Relaxed point defects in CdZnSn2As4 (I-4)

Each is one defect in a periodic cell, named by the atoms that it adds and removes. Nearby atoms may have rearranged, and its site needn't be the most stable one. Unless it was free, the lattice is the bulk crystal's, which may come from another functional.

Sb in place of one Zn atom (As24Cd6SbSn12Zn5, charge -3), relaxed in HSE06:
48
Lattice="2.9956 -8.9869 -5.9695 2.9956 8.9869 -5.9695 8.9869 -2.9956 5.9695" pbc="T T T"
Zn 5.923 -2.89 -8.938
Sb 6.563 2.229 -7.837
As 10.749 -1.753 -7.699
As 4.594 4.348 -7.65
As 7.372 -4.381 -7.551
As 4.435 -1.543 -7.46
As 8.511 0.479 -6.989
Cd 8.917 -2.795 -6.084
Sn 5.906 -5.872 -5.977
Sn 5.75 0.245 -6.029
Sn 5.872 5.909 -6.014
Cd 2.952 -3.096 -5.871
Sn 11.929 -0.146 -5.924
Cd 14.814 -2.827 -5.794
As 7.605 -7.354 -4.621
As 10.347 -4.43 -4.456
As 7.366 -1.281 -4.522
As 10.437 1.556 -4.501
As 7.476 4.515 -4.491
As 4.406 7.429 -4.507
As 4.368 -4.675 -4.259
As 4.206 1.466 -4.265
As 13.63 -1.202 -4.097
Sn 6.301 -9.203 -3.281
Sn 5.912 -2.916 -3.074
Zn 8.997 0.064 -3.139
Zn 8.953 -5.962 -3.018
Sn 12.002 -2.943 -3.014
Sn 5.897 3.024 -3.007
Zn 2.802 0.005 -2.861
Sn 11.934 2.969 -2.872
As 7.569 1.512 -1.651
As 7.518 -4.452 -1.64
As 10.388 -1.41 -1.606
As 10.291 -7.438 -1.513
As 4.321 -1.486 -1.541
As 1.412 1.526 -1.482
As 10.426 4.598 -1.501
Cd 5.931 -5.957 -0.203
Cd 6.025 -0.004 -0.162
Sn 8.999 -2.982 -0.048
Cd 11.942 0.09 -0.013
Sn 8.886 3.091 -0.014
As 7.436 -1.555 1.475
As 10.433 1.642 1.536
As 10.453 -4.44 1.578
Zn 6.099 -3.179 2.835
Sn 8.883 0.072 2.992

Sb in place of one Zn atom (As24Cd6SbSn12Zn5, charge -2, atomic moments summing to 0.5 μB), loosely relaxed in HSE06:
48
Lattice="2.9956 -8.9869 -5.9695 2.9956 8.9869 -5.9695 8.9869 -2.9956 5.9695" pbc="T T T"
Zn 5.933 -2.896 -8.94
Sb 6.513 2.153 -7.928
As 7.376 -4.391 -7.553
As 10.738 -1.757 -7.645
As 4.635 4.339 -7.613
As 4.426 -1.533 -7.496
As 8.494 0.563 -6.9
Sn 5.908 -5.878 -5.975
Cd 8.898 -2.829 -6.045
Sn 11.912 -0.073 -5.991
Sn 5.71 0.228 -6.013
Sn 5.871 5.961 -5.986
Cd 2.976 -3.081 -5.883
Cd 14.836 -2.847 -5.81
As 7.617 -7.346 -4.614
As 10.339 -4.471 -4.475
As 7.35 -1.291 -4.526
As 10.415 1.524 -4.512
As 7.472 4.557 -4.462
As 4.443 7.484 -4.431
As 4.355 -4.678 -4.272
As 4.202 1.478 -4.27
As 13.511 -1.232 -4.219
Sn 6.33 -9.126 -3.198
Sn 5.9 -2.93 -3.082
Zn 8.971 0.034 -3.129
Zn 8.951 -5.96 -3.017
Sn 11.949 -2.961 -3.037
Sn 5.904 3.017 -3.007
Zn 2.816 -0.003 -2.863
Sn 11.986 2.932 -2.925
As 7.568 1.5 -1.65
As 7.511 -4.453 -1.642
As 10.378 -1.414 -1.606
As 10.33 -7.429 -1.541
As 4.332 -1.482 -1.544
As 1.429 1.516 -1.484
As 10.484 4.543 -1.508
Cd 5.904 -5.884 -0.156
Cd 6.021 -0.008 -0.153
Sn 8.986 -2.982 -0.047
Cd 11.936 0.083 -0.026
Sn 8.904 3.072 -0.027
As 7.434 -1.554 1.485
As 10.451 1.642 1.531
As 10.472 -4.434 1.557
Zn 6.146 -3.165 2.889
Sn 8.913 0.055 2.978

V in place of one Zn atom (As24Cd6Sn12VZn5, charge +3, atomic moments summing to 1.8 μB), relaxed in r2SCAN:
48
Lattice="2.9956 -8.9869 -5.9695 2.9956 8.9869 -5.9695 8.9869 -2.9956 5.9695" pbc="T T T"
Zn 5.996 -3.014 -8.95
V 5.987 2.977 -8.947
As 4.547 4.455 -7.554
As 7.439 -4.423 -7.507
As 4.555 -1.598 -7.503
As 10.548 -1.574 -7.505
As 7.426 1.529 -7.539
Cd 3.024 -8.98 -5.952
Sn 6.01 -6.019 -6.021
Sn 5.96 -0.015 -5.976
Cd 8.991 -2.995 -5.939
As 7.56 -7.406 -4.419
As 4.455 -4.605 -4.388
As 10.424 -4.593 -4.408
As 7.536 -1.403 -4.411
As 13.5 -1.419 -4.384
As 4.433 1.426 -4.404
As 10.407 1.418 -4.425
As 7.548 4.588 -4.405
As 4.431 7.387 -4.397
Sn 6.025 -9.01 -3.022
Zn 8.993 -6.001 -2.984
Sn 5.995 -2.973 -2.978
Sn 11.96 -3.039 -2.959
Zn 2.991 0.006 -2.997
Zn 8.983 0.006 -2.992
Sn 5.996 3.005 -3.005
As 10.434 -7.43 -1.56
As 7.548 -4.558 -1.567
As 10.414 -1.434 -1.559
As 1.552 1.426 -1.569
As 7.553 1.436 -1.558
As 4.425 -1.413 -1.549
As 10.419 4.573 -1.531
Sn 8.974 -8.957 -0.039
Cd 5.983 -5.966 -0.001
Cd 11.96 -6.009 0.024
Sn 3.009 -2.98 -0.02
Sn 8.984 -2.995 -0.036
Cd 6.018 -0.002 0.003
Cd 11.975 -0.016 -0.002
Sn 8.991 2.992 -0.024
As 10.536 -4.401 1.555
As 7.436 -1.596 1.567
As 10.555 1.577 1.555
Sn 8.949 -5.963 2.944
Zn 5.997 -2.982 2.997
Sn 8.991 0.001 2.952

V in place of one Zn atom (As24Cd6Sn12VZn5, charge +1, atomic moments summing to 1.8 μB), relaxed in r2SCAN:
48
Lattice="2.9956 -8.9869 -5.9695 2.9956 8.9869 -5.9695 8.9869 -2.9956 5.9695" pbc="T T T"
Zn 6.003 -3.005 -8.946
V 5.992 2.994 -8.924
As 7.423 -4.44 -7.522
As 4.57 -1.59 -7.504
As 10.557 -1.567 -7.52
As 7.407 1.514 -7.533
As 4.557 4.47 -7.542
Cd 3.012 -8.974 -5.966
Sn 6.002 -6.015 -5.995
Cd 8.981 -2.999 -5.963
Sn 5.965 -0.023 -5.94
As 7.561 -7.411 -4.434
As 4.446 -4.595 -4.397
As 10.433 -4.569 -4.426
As 7.544 -1.433 -4.411
As 13.52 -1.413 -4.383
As 4.431 1.426 -4.408
As 10.407 1.414 -4.436
As 7.546 4.564 -4.409
As 4.429 7.412 -4.414
Sn 6.025 -9.002 -3.021
Zn 8.989 -5.986 -2.994
Sn 5.986 -2.977 -2.954
Zn 2.983 -0.001 -2.99
Zn 8.982 -0.005 -2.982
Sn 5.995 2.989 -2.978
Sn 11.972 -3.033 -2.947
As 10.418 -7.436 -1.578
As 7.565 -4.551 -1.566
As 10.411 -1.447 -1.562
As 1.561 1.44 -1.572
As 7.573 1.443 -1.562
As 4.41 -1.422 -1.55
As 10.404 4.57 -1.543
Sn 8.983 -8.968 -0.021
Cd 5.984 -5.971 -0.017
Cd 11.951 -6.01 0.009
Sn 3.012 -2.982 0.013
Sn 8.981 -2.992 -0.006
Cd 6.013 -0.001 -0.01
Cd 11.98 -0.019 -0.004
Sn 8.991 2.995 0
As 10.534 -4.419 1.544
As 7.435 -1.572 1.546
As 10.559 1.577 1.537
Sn 8.944 -5.965 2.95
Zn 5.997 -2.986 2.977
Sn 8.996 0.003 2.963

V in place of one Zn atom (As24Cd6Sn12VZn5, charge -1, atomic moments summing to 3 μB), relaxed in r2SCAN:
48
Lattice="2.9956 -8.9869 -5.9695 2.9956 8.9869 -5.9695 8.9869 -2.9956 5.9695" pbc="T T T"
Cd 5.988 0.001 -11.928
Zn 5.972 -2.983 -8.958
Sn 8.956 0.008 -8.94
As 7.421 -4.43 -7.553
As 4.566 -1.561 -7.506
As 10.555 -1.56 -7.541
As 7.385 1.614 -7.533
As 4.578 4.393 -7.511
Sn 6.002 -5.977 -5.992
Cd 8.99 -3.002 -5.977
Sn 6.014 0.012 -5.973
Sn 11.971 -0.017 -5.975
Cd 2.989 2.973 -5.952
Sn 5.98 5.982 -5.967
As 7.524 -7.428 -4.43
As 4.481 -4.553 -4.414
As 10.386 -4.61 -4.418
As 7.597 -1.387 -4.428
As 13.517 -1.436 -4.409
As 4.445 1.406 -4.409
As 10.433 1.419 -4.421
As 7.564 4.572 -4.43
As 4.427 7.406 -4.415
V 2.991 -5.966 -3.055
Zn 8.956 -6.027 -2.99
Sn 6.039 -2.961 -2.999
Sn 11.953 -3.028 -2.99
Zn 2.999 -0.003 -2.971
Zn 9.019 0.005 -2.975
Sn 6.006 2.999 -2.995
Sn 11.979 2.981 -2.957
As 7.58 -4.555 -1.557
As 4.418 -1.455 -1.557
As 1.567 1.44 -1.558
As 7.573 1.434 -1.564
As 10.395 -7.433 -1.548
As 10.405 -1.453 -1.539
As 10.398 4.566 -1.548
Cd 6.008 -5.989 -0.009
Cd 11.972 -5.996 0.013
Sn 8.99 -3.006 0.014
Cd 5.987 -0.006 -0.01
Sn 8.973 3 0.002
As 10.535 1.574 1.546
As 10.544 -4.421 1.575
As 7.426 -1.578 1.553
Zn 5.984 -2.996 2.977
Sn 8.978 0.005 2.988

V in place of one Zn atom (As24Cd6Sn12VZn5, charge -3, atomic moments summing to 1.8 μB), loosely relaxed in r2SCAN:
48
Lattice="2.9956 -8.9869 -5.9695 2.9956 8.9869 -5.9695 8.9869 -2.9956 5.9695" pbc="T T T"
Zn 5.966 -2.981 -8.982
Sn 8.87 0.039 -8.821
As 7.401 -4.435 -7.554
As 10.584 -1.583 -7.538
As 4.581 -1.536 -7.534
As 7.248 1.839 -7.533
As 4.73 4.198 -7.503
Sn 6.009 -6.003 -5.98
Cd 9.009 -3.022 -5.981
Sn 11.965 -0.011 -5.975
Sn 6.021 0.066 -6.013
Sn 5.973 5.941 -5.971
Cd 3.001 8.941 -5.972
Cd 9.013 2.983 -5.93
As 4.521 -4.481 -4.458
As 7.601 -1.367 -4.475
As 13.556 -1.417 -4.455
As 7.483 -7.467 -4.398
As 10.36 -4.646 -4.406
As 4.425 1.378 -4.399
As 10.467 1.425 -4.386
As 7.573 4.586 -4.406
As 4.443 7.383 -4.414
V 3.021 -5.924 -3.196
Zn 8.932 -6.074 -2.995
Sn 11.946 -3.007 -3.02
Sn 6.096 -2.946 -2.965
Zn 3.008 -0.023 -2.954
Zn 9.013 0.009 -3.003
Sn 5.99 2.998 -3.001
Sn 12.037 2.934 -2.825
As 1.584 1.416 -1.558
As 7.56 1.43 -1.574
As 10.346 4.603 -1.571
As 10.372 -7.41 -1.534
As 7.613 -4.616 -1.528
As 4.398 -1.477 -1.548
As 10.364 -1.453 -1.548
Cd 11.954 -5.932 -0.001
Sn 8.998 -3.033 0.029
Cd 11.97 -0.055 0.006
Cd 5.961 -0.003 -0.007
Sn 8.953 3.021 -0.02
As 7.437 -1.567 1.546
As 10.54 1.587 1.503
As 10.532 -4.417 1.618
Zn 5.985 -2.962 2.96
Sn 8.992 0.021 3.003

V in place of one Zn atom (As24Cd6Sn12VZn5, charge -2, atomic moments summing to 3.6 μB), relaxed in r2SCAN:
48
Lattice="2.9956 -8.9869 -5.9695 2.9956 8.9869 -5.9695 8.9869 -2.9956 5.9695" pbc="T T T"
Zn 5.974 -2.985 -8.966
Sn 8.96 -0.027 -8.91
As 7.421 -4.434 -7.567
As 4.573 -1.562 -7.512
As 10.574 -1.588 -7.539
As 7.397 1.596 -7.547
As 4.547 4.448 -7.523
Sn 5.983 -5.943 -5.951
Cd 8.998 -3.02 -5.987
Sn 6.041 -0.003 -5.981
Cd 3.002 2.976 -5.968
Sn 5.964 6.003 -5.971
Sn 11.993 -0.056 -5.943
As 7.57 4.572 -4.469
As 7.497 -7.435 -4.409
As 10.384 -4.627 -4.41
As 4.395 -4.537 -4.388
As 7.602 -1.412 -4.421
As 13.606 -1.432 -4.396
As 4.458 1.399 -4.43
As 10.448 1.413 -4.416
As 4.413 7.417 -4.412
Zn 8.953 -6.049 -2.983
V 2.98 -5.947 -2.978
Sn 6.018 -2.979 -2.997
Sn 11.989 -3.024 -3.023
Zn 3.013 0.009 -2.976
Zn 9.021 0.002 -2.979
Sn 6.011 3.008 -3.014
Sn 11.946 3.024 -2.947
As 7.587 -4.565 -1.553
As 10.422 -1.458 -1.561
As 4.42 -1.442 -1.553
As 1.589 1.45 -1.552
As 7.565 1.432 -1.572
As 10.387 -7.447 -1.536
As 10.352 4.589 -1.538
Cd 6.016 -6.021 -0.017
Cd 11.953 -5.974 0
Sn 9 -2.998 0.001
Cd 5.972 0.016 0.007
Sn 8.965 2.994 0
As 7.43 -1.574 1.545
As 10.538 1.567 1.539
As 10.542 -4.401 1.577
Zn 5.97 -2.998 2.954
Sn 8.983 0.003 2.997
Cd 8.992 -3.003 5.947

V in place of one Zn atom (As24Cd6Sn12VZn5, atomic moments summing to 2.5 μB), relaxed in r2SCAN:
48
Lattice="2.9956 -8.9869 -5.9695 2.9956 8.9869 -5.9695 8.9869 -2.9956 5.9695" pbc="T T T"
Cd 5.984 0.023 -11.91
Zn 5.982 -2.997 -8.954
Sn 8.976 0.001 -8.957
As 7.382 1.578 -7.554
As 4.585 4.412 -7.551
As 7.429 -4.436 -7.546
As 4.561 -1.585 -7.5
As 10.547 -1.561 -7.534
Sn 6.019 -5.988 -5.986
Cd 8.988 -3.005 -5.971
Sn 6 -0.001 -5.972
Sn 11.96 -0.005 -5.97
Cd 3.003 2.981 -5.972
Sn 5.979 5.993 -5.976
Cd 2.987 -3.021 -5.938
As 7.542 -7.438 -4.43
As 10.382 -4.621 -4.425
As 4.538 -4.525 -4.385
As 13.445 -1.467 -4.363
As 7.6 -1.385 -4.432
As 4.441 1.412 -4.416
As 10.426 1.444 -4.428
As 7.543 4.569 -4.427
As 4.426 7.414 -4.412
V 3.003 -5.979 -3.092
Zn 8.957 -6.025 -2.98
Sn 11.922 -3.079 -2.96
Sn 6.054 -2.92 -2.973
Zn 2.988 0.005 -2.977
Zn 9.022 0.012 -2.979
Sn 6.001 2.99 -2.996
Sn 11.975 3.002 -2.973
As 7.565 -4.543 -1.561
As 4.417 -1.435 -1.554
As 7.576 1.44 -1.568
As 10.407 -7.44 -1.545
As 10.414 -1.458 -1.548
As 1.563 1.447 -1.549
As 10.405 4.572 -1.54
Cd 5.982 -5.981 -0.024
Sn 8.986 -3.001 0.01
Cd 6.006 -0.005 -0.014
Sn 8.982 2.994 0
As 10.542 1.566 1.541
As 10.54 -4.421 1.564
As 7.432 -1.574 1.555
Zn 5.984 -2.994 2.977
Sn 8.984 0.003 2.985

V in place of one Zn atom (As24Cd6Sn12VZn5, charge +2, atomic moments summing to 1.2 μB), loosely relaxed in r2SCAN:
48
Lattice="2.9956 -8.9869 -5.9695 2.9956 8.9869 -5.9695 8.9869 -2.9956 5.9695" pbc="T T T"
Zn 6.002 -3.011 -8.946
V 5.986 2.978 -8.941
As 7.431 -4.431 -7.517
As 4.564 -1.592 -7.507
As 10.553 -1.569 -7.513
As 7.418 1.523 -7.535
As 4.553 4.459 -7.549
Sn 6.011 -6.021 -6.015
Cd 8.985 -2.997 -5.951
Sn 5.955 -0.018 -5.953
As 7.561 -7.407 -4.426
As 4.452 -4.605 -4.383
As 10.425 -4.578 -4.42
As 7.538 -1.418 -4.418
As 13.503 -1.42 -4.382
As 4.431 1.434 -4.408
As 10.409 1.418 -4.429
As 7.55 4.579 -4.405
As 4.426 7.404 -4.405
Sn 6.026 -9.007 -3.02
Zn 8.996 -5.994 -2.989
Sn 5.993 -2.972 -2.964
Zn 2.993 -0.001 -2.995
Zn 8.973 0.003 -2.99
Sn 5.998 2.997 -2.991
Sn 11.958 -3.04 -2.949
As 10.429 -7.435 -1.569
As 7.557 -4.553 -1.569
As 10.406 -1.438 -1.564
As 1.558 1.434 -1.577
As 7.564 1.444 -1.558
As 4.413 -1.419 -1.549
As 10.41 4.566 -1.535
Sn 8.974 -8.958 -0.032
Cd 5.983 -5.964 -0.005
Cd 11.96 -6.011 0.013
Sn 3.012 -2.982 0.004
Sn 8.983 -2.994 -0.02
Cd 0.027 0.008 0.005
Cd 6.019 -0.006 -0.007
Cd 11.972 -0.021 -0.003
Sn 8.992 2.992 -0.002
As 10.539 -4.412 1.548
As 10.559 1.576 1.545
As 7.436 -1.582 1.56
Sn 8.948 -5.964 2.948
Zn 6.004 -2.984 2.991
Sn 8.996 0.004 2.957

V in place of one Zn atom (As24Cd6Sn12VZn5, charge +1, atomic moments summing to 1.9 μB), relaxed in HSE06:
48
Lattice="2.9956 -8.9869 -5.9695 2.9956 8.9869 -5.9695 8.9869 -2.9956 5.9695" pbc="T T T"
Zn 5.999 -3.01 -8.948
V 5.994 2.991 -8.927
As 7.425 -4.457 -7.514
As 4.56 -1.574 -7.507
As 10.55 -1.548 -7.517
As 7.412 1.497 -7.521
As 4.552 4.486 -7.539
Cd 3.014 -8.976 -5.967
Sn 5.997 -6.017 -5.989
Cd 8.983 -3.001 -5.964
Sn 5.959 -0.023 -5.943
As 7.548 -7.418 -4.437
As 4.467 -4.584 -4.401
As 10.449 -4.561 -4.427
As 7.531 -1.438 -4.421
As 13.503 -1.42 -4.396
As 4.448 1.435 -4.411
As 10.424 1.424 -4.435
As 7.534 4.558 -4.417
As 4.444 7.419 -4.416
Sn 6.019 -8.997 -3.019
Zn 8.99 -5.985 -2.992
Sn 5.989 -2.976 -2.959
Sn 11.974 -3.026 -2.952
Zn 2.985 -0.001 -2.99
Zn 8.982 -0.006 -2.983
Sn 5.994 2.995 -2.978
As 10.421 -7.452 -1.57
As 7.558 -4.535 -1.563
As 10.416 -1.464 -1.556
As 1.555 1.455 -1.569
As 7.567 1.458 -1.561
As 4.417 -1.442 -1.545
As 10.414 4.549 -1.536
Sn 8.978 -8.965 -0.017
Cd 5.986 -5.972 -0.016
Cd 11.955 -6.013 0.008
Sn 3.009 -2.984 0.014
Sn 8.978 -2.992 -0.001
Cd 6.013 -0.001 -0.01
Cd 11.984 -0.021 -0.006
Sn 8.989 2.994 0.002
As 10.526 -4.425 1.536
As 7.447 -1.565 1.547
As 10.545 1.565 1.53
Sn 8.95 -5.964 2.948
Zn 5.997 -2.99 2.983
Sn 8.994 0.006 2.964

V in place of one Zn atom (As24Cd6Sn12VZn5, atomic moments summing to 2.5 μB), relaxed in HSE06:
48
Lattice="2.9956 -8.9869 -5.9695 2.9956 8.9869 -5.9695 8.9869 -2.9956 5.9695" pbc="T T T"
Cd 5.981 0.017 -11.917
Zn 5.985 -3.003 -8.959
Sn 8.97 0.002 -8.956
As 7.439 -4.456 -7.542
As 4.554 -1.573 -7.509
As 10.535 -1.546 -7.536
As 7.392 1.549 -7.544
As 4.573 4.444 -7.547
Sn 6.02 -5.981 -5.979
Cd 8.987 -3.005 -5.971
Sn 5.99 0.001 -5.977
Sn 11.947 -0.013 -5.968
Cd 3.01 2.987 -5.979
Cd 2.996 -3.021 -5.937
As 7.528 -7.442 -4.429
As 10.397 -4.614 -4.425
As 4.574 -4.497 -4.394
As 13.402 -1.503 -4.391
As 7.583 -1.385 -4.438
As 4.457 1.424 -4.419
As 10.444 1.457 -4.43
As 7.534 4.565 -4.435
As 4.444 7.419 -4.422
V 2.994 -5.989 -3.117
Zn 8.962 -6.027 -2.974
Sn 11.913 -3.076 -2.954
Sn 6.062 -2.917 -2.968
Zn 2.991 0.01 -2.974
Zn 9.023 0.018 -2.981
Sn 6.005 2.993 -2.999
Sn 11.976 3.009 -2.971
Zn 8.981 5.99 -2.988
As 7.565 -4.527 -1.554
As 7.567 1.454 -1.563
As 10.412 -7.462 -1.528
As 10.412 -1.471 -1.538
As 4.427 -1.446 -1.548
As 1.559 1.467 -1.539
As 10.408 4.548 -1.534
Cd 5.979 -5.986 -0.027
Sn 2.986 -2.994 -0.008
Sn 8.985 -3.001 0.02
Cd 6.006 -0.002 -0.006
Sn 8.982 2.99 0.004
As 10.529 1.553 1.537
As 10.534 -4.427 1.561
As 7.447 -1.566 1.557
Sn 8.983 0.005 2.989

V in place of one Zn atom (As24Cd6Sn12VZn5, charge +3, atomic moments summing to 1.9 μB), relaxed in HSE06:
48
Lattice="2.9956 -8.9869 -5.9695 2.9956 8.9869 -5.9695 8.9869 -2.9956 5.9695" pbc="T T T"
V 5.993 2.982 -8.953
Zn 5.988 -3.015 -8.95
As 7.446 -4.438 -7.495
As 4.537 -1.583 -7.496
As 10.541 -1.56 -7.5
As 7.427 1.503 -7.523
As 4.545 4.481 -7.54
Sn 6.012 -6.016 -6.009
Sn 5.96 -0.022 -5.981
Cd 3.02 -8.983 -5.949
Cd 8.995 -2.993 -5.939
As 7.55 -7.416 -4.416
As 4.478 -4.582 -4.421
As 10.442 -4.589 -4.406
As 7.525 -1.405 -4.408
As 13.489 -1.43 -4.409
As 4.446 1.426 -4.406
As 10.416 1.427 -4.431
As 7.529 4.579 -4.41
As 4.449 7.389 -4.394
Sn 6.026 -9.006 -3.02
Zn 8.992 -5.998 -2.981
Sn 5.994 -2.978 -2.992
Sn 11.971 -3.032 -2.973
Zn 2.988 0.009 -2.996
Zn 8.992 0.006 -2.99
Sn 5.99 3.007 -3.008
Zn 8.989 5.999 -2.973
As 7.535 -4.542 -1.561
As 10.427 -1.451 -1.552
As 1.548 1.44 -1.551
As 10.435 -7.445 -1.55
As 4.442 -1.43 -1.547
As 7.545 1.449 -1.549
As 10.43 4.556 -1.526
Sn 8.974 -8.964 -0.035
Cd 5.982 -5.97 -0.007
Cd 11.953 -6.009 0.028
Sn 3.01 -2.971 -0.025
Sn 8.984 -2.995 -0.042
Cd 6.014 0.003 0.006
Cd 11.982 -0.011 -0.01
Sn 8.99 2.995 -0.032
As 10.516 -4.403 1.553
As 7.45 -1.594 1.562
As 10.536 1.565 1.555
Sn 8.948 -5.967 2.938
Sn 8.987 -0.002 2.954

V in place of one Zn atom (As24Cd6Sn12VZn5, charge -1, atomic moments summing to 3.1 μB), relaxed in HSE06:
48
Lattice="2.9956 -8.9869 -5.9695 2.9956 8.9869 -5.9695 8.9869 -2.9956 5.9695" pbc="T T T"
Zn 5.978 -2.984 -8.955
Sn 8.946 0.016 -8.928
As 7.432 -4.455 -7.548
As 4.556 -1.541 -7.51
As 10.548 -1.539 -7.54
As 7.387 1.597 -7.531
As 4.561 4.416 -7.504
Sn 5.999 -5.973 -5.983
Cd 2.997 -3.004 -5.955
Cd 8.991 -3.002 -5.978
Sn 6.017 0.015 -5.98
Sn 11.974 -0.027 -5.966
Cd 2.991 2.979 -5.951
Sn 5.97 5.982 -5.972
Cd 2.996 8.981 -5.965
As 7.506 -7.437 -4.429
As 10.4 -4.602 -4.418
As 4.512 -4.533 -4.417
As 13.494 -1.468 -4.426
As 7.581 -1.396 -4.431
As 4.464 1.415 -4.415
As 10.459 1.433 -4.423
As 7.55 4.57 -4.443
As 4.448 7.419 -4.416
V 2.979 -5.961 -3.078
Zn 8.957 -6.03 -2.987
Sn 6.041 -2.964 -2.998
Sn 11.949 -3.022 -2.995
Zn 3.003 -0.002 -2.972
Zn 9.021 0.01 -2.978
Sn 6.01 3.004 -3.003
Zn 8.978 5.989 -2.988
Sn 11.986 2.981 -2.949
As 7.571 -4.54 -1.551
As 4.427 -1.473 -1.553
As 1.562 1.46 -1.554
As 7.562 1.451 -1.563
As 10.403 -7.454 -1.536
As 10.41 -1.467 -1.534
As 10.405 4.541 -1.549
Cd 6.001 -5.999 -0.012
Sn 8.989 -3.006 0.017
Cd 5.985 -0.003 -0.008
Sn 8.972 2.997 0.004
As 10.519 1.566 1.55
As 10.531 -4.432 1.57
As 7.44 -1.569 1.552
Sn 8.975 0.005 2.991

V in place of one Zn atom (As24Cd6Sn12VZn5, charge -3, atomic moments summing to 3.1 μB), relaxed in HSE06:
48
Lattice="2.9956 -8.9869 -5.9695 2.9956 8.9869 -5.9695 8.9869 -2.9956 5.9695" pbc="T T T"
Zn 5.996 -2.964 -9.003
Sn 8.856 0.062 -8.749
As 7.421 -4.445 -7.561
As 10.597 -1.58 -7.552
As 4.574 -1.529 -7.536
As 7.208 1.808 -7.478
As 4.726 4.23 -7.467
Sn 5.99 -5.973 -5.973
Cd 9.021 -3.01 -5.998
Sn 11.985 -0.068 -5.96
Sn 6.009 0.05 -5.99
Sn 5.973 5.946 -5.959
Cd 3 2.949 -5.943
Cd 9.022 2.967 -5.947
As 4.468 -4.468 -4.481
As 13.574 -1.49 -4.465
As 7.582 -1.392 -4.464
As 7.432 -7.462 -4.388
As 10.387 -4.616 -4.392
As 4.46 1.397 -4.372
As 10.519 1.438 -4.409
As 7.585 4.577 -4.424
As 4.493 7.435 -4.409
V 2.997 -5.932 -3.173
Zn 8.931 -6.063 -2.999
Sn 6.039 -2.963 -3.002
Sn 11.981 -3.003 -3.027
Zn 2.993 -0.021 -2.966
Zn 9.031 0.026 -3.017
Sn 6.021 3.019 -2.998
Sn 12.047 2.927 -2.799
As 10.412 -1.463 -1.561
As 1.56 1.445 -1.552
As 7.551 1.434 -1.563
As 10.329 4.564 -1.583
As 10.383 -7.465 -1.547
As 7.581 -4.561 -1.547
As 4.409 -1.486 -1.542
Cd 11.927 -5.932 -0.03
Sn 9.01 -3.017 0.008
Cd 5.93 0.017 0.014
Sn 8.946 3.025 -0.016
Cd 11.986 5.898 -0.039
As 7.457 -1.551 1.526
As 10.514 1.581 1.515
As 10.506 -4.434 1.597
Zn 5.994 -2.966 2.961
Sn 8.988 0.012 2.992

V in place of one Zn atom (As24Cd6Sn12VZn5, charge -2, atomic moments summing to 3.6 μB), relaxed in HSE06:
48
Lattice="2.9956 -8.9869 -5.9695 2.9956 8.9869 -5.9695 8.9869 -2.9956 5.9695" pbc="T T T"
Zn 5.978 -2.992 -8.967
Sn 8.96 -0.028 -8.909
As 7.416 -4.454 -7.542
As 4.57 -1.551 -7.516
As 10.578 -1.566 -7.53
As 7.409 1.571 -7.549
As 4.543 4.468 -7.535
Cd 9.002 -3.017 -5.983
Sn 6.037 0.001 -5.993
Cd 3.013 2.981 -5.979
Cd 9.003 2.96 -5.983
Sn 5.962 5.994 -5.982
Sn 5.971 -5.953 -5.943
Sn 11.995 -0.054 -5.931
As 7.546 4.562 -4.468
As 7.487 -7.437 -4.412
As 10.397 -4.62 -4.407
As 4.421 -4.53 -4.398
As 7.585 -1.411 -4.433
As 13.582 -1.442 -4.399
As 4.476 1.409 -4.436
As 10.466 1.424 -4.414
As 4.437 7.415 -4.418
V 2.984 -5.952 -2.981
Zn 8.951 -6.046 -2.975
Sn 6.023 -2.981 -3.006
Sn 11.986 -3.017 -3.018
Zn 3.018 0.009 -2.976
Zn 9.023 0.001 -2.986
Sn 6.004 3.008 -3.004
Sn 11.951 3.032 -2.944
As 4.43 -1.464 -1.551
As 10.421 -1.467 -1.551
As 7.562 1.444 -1.572
As 1.578 1.461 -1.551
As 10.391 -7.466 -1.526
As 7.573 -4.55 -1.542
As 10.352 4.581 -1.54
Cd 11.962 -5.978 0.002
Sn 8.997 -2.999 0.004
Cd 5.973 0.017 0.003
Sn 8.961 2.998 -0.001
As 7.446 -1.562 1.542
As 10.524 1.559 1.528
As 10.534 -4.406 1.571
Zn 5.965 -2.993 2.951
Sn 8.981 0.009 2.996
Cd 8.987 -3.004 5.956
